Relaxed crystal structures

PSCl3 (P63mc), relaxed in r2SCAN+D4:
{"group": "P6_3mc", "cell": {"a": 7.58, "c": 6.069}, "sites": [["P", "2b", "1/3", "2/3", 0.146], ["S", "2b", "1/3", "2/3", 0.457], ["Cl", "6c", 0.1952, 0.8048, -0.0006]]}

(SCl2)(POCl3) (P1), relaxed in r2SCAN+D4:
{"group": "P1", "cell": {"a": 5.948, "b": 5.267, "c": 7.397, "alpha": 85.79, "beta": 94.77, "gamma": 116.55}, "sites": [["O", "1a", 0, 0, 0], ["P", "1a", 1.0749, 0.2253, 0.8586], ["S", "1a", 0.5167, 0.1495, 0.2464], ["Cl", "1a", 0.8795, 0.4363, 0.2796], ["Cl", "1a", 0.3752, 0.5849, -0.0725], ["Cl", "1a", 0.1684, 0.1234, 0.6301], ["Cl", "1a", -0.19, 0.3482, 0.7753], ["Cl", "1a", 0.4988, 0.8041, 0.3978]]}

(PSCl3)(SCl3)(PCl6) (P3m1), relaxed in r2SCAN+D4:
{"group": "P3m1", "cell": {"a": 6.96, "c": 12.082}, "sites": [["P", "1a", 0, 0, 0], ["Cl", "3d", 0.1493, 0.8507, 0.1121], ["Cl", "3d", 0.8535, 0.1465, 0.9081], ["S", "1b", "1/3", "2/3", 0.2666], ["Cl", "3d", 0.4816, 0.5184, 0.3441], ["Cl", "3d", 0.1826, 0.8174, 0.6195], ["P", "1b", "1/3", "2/3", 0.6966], ["S", "1b", "1/3", "2/3", 0.8507]]}

(PSCl3)(SCl3)(PCl6) (P3), relaxed in r2SCAN+D4:
{"group": "P3", "cell": {"a": 9.071, "c": 6.129}, "sites": [["P", "1a", 0, 0, 0], ["P", "1b", "1/3", "2/3", 0.3801], ["S", "1a", 0, 0, 0.6907], ["S", "1c", "2/3", "1/3", 0.8131], ["Cl", "3d", 0.1116, 0.5288, 0.1802], ["Cl", "3d", 0.2031, 0.7606, 0.5876], ["Cl", "3d", 0.2215, 0.1648, 0.1435], ["Cl", "3d", 0.4739, 0.1226, 0.6834]]}

(SCl3)(PCl6) (P3), relaxed in r2SCAN+D4:
{"group": "P3", "cell": {"a": 8.73, "c": 6.255}, "sites": [["P", "1a", 0, 0, 0], ["Cl", "3d", 0.1294, 0.2325, 0.1908], ["Cl", "3d", 0.8682, 0.7665, 0.7932], ["S", "1b", "1/3", "2/3", 0.529], ["Cl", "3d", 0.5484, 0.8694, 0.6607]]}

(SCl2)(POCl3) (P21/m), relaxed in r2SCAN+D4:
{"group": "P2_1/m", "cell": {"a": 5.621, "b": 6.905, "c": 10.778, "beta": 93}, "sites": [["O", "2e", 0.9358, 0.25, 0.7018], ["S", "2e", 0.0391, 0.25, 0.9682], ["Cl", "2e", 0.1591, 0.25, 0.1493], ["Cl", "2e", 0.6835, 0.25, 0.9815], ["P", "2e", 0.1675, 0.25, 0.6469], ["Cl", "2e", 0.1451, 0.25, 0.4608], ["Cl", "4f", 0.3727, 0.023, 0.6924]]}

(SCl2)(POCl3) (P21/m), relaxed in r2SCAN:
{"group": "P2_1/m", "cell": {"a": 5.779, "b": 7.117, "c": 10.977, "beta": 93.45}, "sites": [["O", "2e", 0.9453, 0.25, 0.7018], ["S", "2e", 0.0391, 0.25, 0.9695], ["Cl", "2e", 0.1609, 0.25, 0.147], ["Cl", "2e", 0.693, 0.25, 0.9825], ["P", "2e", 0.1695, 0.25, 0.6476], ["Cl", "2e", 0.1455, 0.25, 0.4646], ["Cl", "4f", 0.37, 0.0294, 0.6922]]}

(SBr2)(POBr3) (P21/m), relaxed in r2SCAN+D4:
{"group": "P2_1/m", "cell": {"a": 5.979, "b": 7.305, "c": 11.194, "beta": 90.06}, "sites": [["O", "2e", 0.9541, 0.25, 0.7138], ["S", "2e", 0.0416, 0.25, 0.9651], ["Br", "2e", 0.1693, 0.25, 0.1498], ["Br", "2e", 0.6808, 0.25, 0.9906], ["P", "2e", 0.1676, 0.25, 0.65], ["Br", "2e", 0.1219, 0.25, 0.4561], ["Br", "4f", 0.382, 0.0166, 0.6886]]}

P2S6Br2 (C2), relaxed in r2SCAN+D4:
{"group": "C2", "cell": {"a": 14.829, "b": 7.157, "c": 6.64, "beta": 112.83}, "sites": [["P", "4c", 0.1455, 0, 0.1837], ["S", "4c", 0.0647, 0.2179, 0.9791], ["S", "4c", 0.0404, 0.7859, 0.1635], ["S", "4c", 0.2549, 0.9583, 1.1051], ["Br", "4c", 0.1792, 0.0654, 0.5305]]}

(SCl2)(POCl3) (P21/m), relaxed in r2SCAN+rVV10:
{"group": "P2_1/m", "cell": {"a": 5.563, "b": 6.803, "c": 10.686, "beta": 92.85}, "sites": [["O", "2e", 0.93, 0.25, 0.702], ["S", "2e", 0.0395, 0.25, 0.967], ["Cl", "2e", 0.1591, 0.25, 0.1499], ["Cl", "2e", 0.6801, 0.25, 0.981], ["P", "2e", 0.1652, 0.25, 0.6472], ["Cl", "2e", 0.1447, 0.25, 0.4595], ["Cl", "4f", 0.3721, 0.0197, 0.6936]]}

(SCl2)(POCl3) (P-1), relaxed in r2SCAN+D4:
{"group": "P-1", "cell": {"a": 5.965, "b": 5.169, "c": 14.681, "alpha": 88.3, "beta": 95.5, "gamma": 114.51}, "sites": [["O", "2i", 0.1852, 0.0574, 0.2358], ["P", "2i", 0.2435, 0.278, 0.1669], ["Cl", "2i", 0.5333, 0.6429, 0.2007], ["Cl", "2i", 0.3228, 0.1612, 0.0486], ["Cl", "2i", 0.9695, 0.395, 0.1275], ["S", "2i", 0.7178, 0.24, 0.368], ["Cl", "2i", 0.0818, 0.4994, 0.3845], ["Cl", "2i", 0.6935, 0.8839, 0.4352]]}

(SCl2)(POCl3) (P21/m), relaxed in r2SCAN+D4:
{"group": "P2_1/m", "cell": {"a": 5.98, "b": 6.813, "c": 10.444, "beta": 91.17}, "sites": [["O", "2e", 0.9538, 0.25, 0.8059], ["P", "2e", 0.7627, 0.25, 0.717], ["Cl", "2e", 0.4647, 0.25, 0.797], ["Cl", "4f", 0.7537, 0.0208, 0.597], ["S", "2e", 0.8691, 0.25, 0.0771], ["Cl", "2e", 0.7556, 0.25, 0.2594], ["Cl", "2e", 0.2048, 0.25, 0.1018]]}

(SBr2)(POBr3) (P21/m), relaxed in r2SCAN+D4:
{"group": "P2_1/m", "cell": {"a": 6.179, "b": 7.396, "c": 11.061, "beta": 93.45}, "sites": [["O", "2e", 0.9456, 0.25, 0.8143], ["P", "2e", 0.7634, 0.25, 0.7234], ["Br", "2e", 0.4449, 0.25, 0.7947], ["Br", "4f", 0.7644, 0.0195, 0.5994], ["S", "2e", 0.851, 0.25, 0.0682], ["Br", "2e", 0.7294, 0.25, 0.2513], ["Br", "2e", 0.2031, 0.25, 0.1003]]}

(SBr2)(POBr2Cl) (P21/m), relaxed in r2SCAN+D4:
{"group": "P2_1/m", "cell": {"a": 6.167, "b": 7.198, "c": 11.188, "beta": 91.51}, "sites": [["O", "2e", 0.9622, 0.25, 0.8038], ["P", "2e", 0.7714, 0.25, 0.7237], ["Cl", "2e", 0.4865, 0.25, 0.8032], ["Br", "4f", 0.755, 0.0132, 0.6018], ["S", "2e", 0.8779, 0.25, 0.06], ["Br", "2e", 0.7405, 0.25, 0.2396], ["Br", "2e", 0.228, 0.25, 0.0947]]}

(SCl2)(POCl3) (P-1), relaxed in r2SCAN+D4:
{"group": "P-1", "cell": {"a": 5.965, "b": 6.755, "c": 10.424, "alpha": 79.2, "beta": 87.94, "gamma": 88.82}, "sites": [["P", "2i", 0.2313, 0.325, 0.2022], ["O", "2i", 0.0343, 0.302, 0.2903], ["S", "2i", 0.1136, 0.2284, 0.5681], ["Cl", "2i", 0.2217, 0.7724, 0.3972], ["Cl", "2i", 0.2371, 0.1924, 0.7504], ["Cl", "2i", 0.2512, 0.1237, 0.0828], ["Cl", "2i", 0.2441, 0.5901, 0.0782], ["Cl", "2i", 0.4752, 0.6997, 0.7126]]}
